Crystal record: Y3Pt2AuIn3 (P-62m)

This crystal was built from La3Pt2NiIn3 (P-62m; itself a constructed crystal) by replacing Ni by Au, then replacing La by Y.

How was it computed?
We optimised the atoms and lattice with plane-wave PBEsol in our DFT code, keeping the symmetry. For comparison we relaxed it with the hybrid HSE06 (our DFT code), the machine-learned potential SevenNet-l3i5 and r2SCAN (our DFT code).

Computing times, on virtual CPUs of a shared AMD EPYC server
Method | k-points | One run
PBEsol (our DFT code) | 5×5×8 | 33 s on 1 CPU
r2SCAN (our DFT code) | 5×5×8 | 38 s on 1 CPU
v2-sregTM (VASP) | 5×5×8 | not given
HSEsol (our DFT code) | 5×5×8 | 69 s on 6 CPUs
HSE06 (our DFT code) | 5×5×8 | 54 s on 8 CPUs
SevenNet-l3i5 | n/a | under 1 s on 1 CPU
One run is the wall time to compute the 9-atom cell from scratch, at fixed geometry with those k-points, plus any analysis of its bands, orbitals and charges, which differs between methods.

PBEsol: This metal's shear constants change too much with the k-mesh or smearing to give. HSE06 tends to make a metal's bands too wide and its moments too large, so a GGA is often nearer to measurement. The density of states is a broadened average over interpolated bands, and can be 20% or more from the value at the Fermi level itself.

Where are the atoms?
The crystal is hexagonal (P-62m). Its primitive cell in extended XYZ format, in Å:
9
Lattice="7.7164 0 0 -3.8582 6.6826 0 0 0 3.73" pbc="T T T"
Au 0 0 0
In 5.633 0 1.865
In 1.042 1.804 1.865
In -2.817 4.878 1.865
Y 3.129 0 0
Y 2.294 3.973 0
Y -1.565 2.71 0
Pt 0 4.455 1.865
Pt 3.858 2.228 1.865

What does the calculation predict?
Property | PBEsol | HSE06 | SevenNet-l3i5 | r2SCAN
Formation energy (eV/atom) | −0.955 | −1.074 | −0.938 | −1.052
Volume per atom (Å³) | 21.37 | 21.94 | 22.45 | 21.96
Bulk modulus (GPa) | 105 | n/a | 90 | 103
Density of states at E_F (states/eV per atom) | 0.53 | 0.37 | n/a | 0.49
Highest phonon at Γ (cm⁻¹) | 183 | 182 | 159 | 180

It has no band gap in PBEsol. It has none in HSEsol or HSE06 either.

What is known of its stability?
At 0 K, PBEsol finds no imaginary vibration at the zone centre.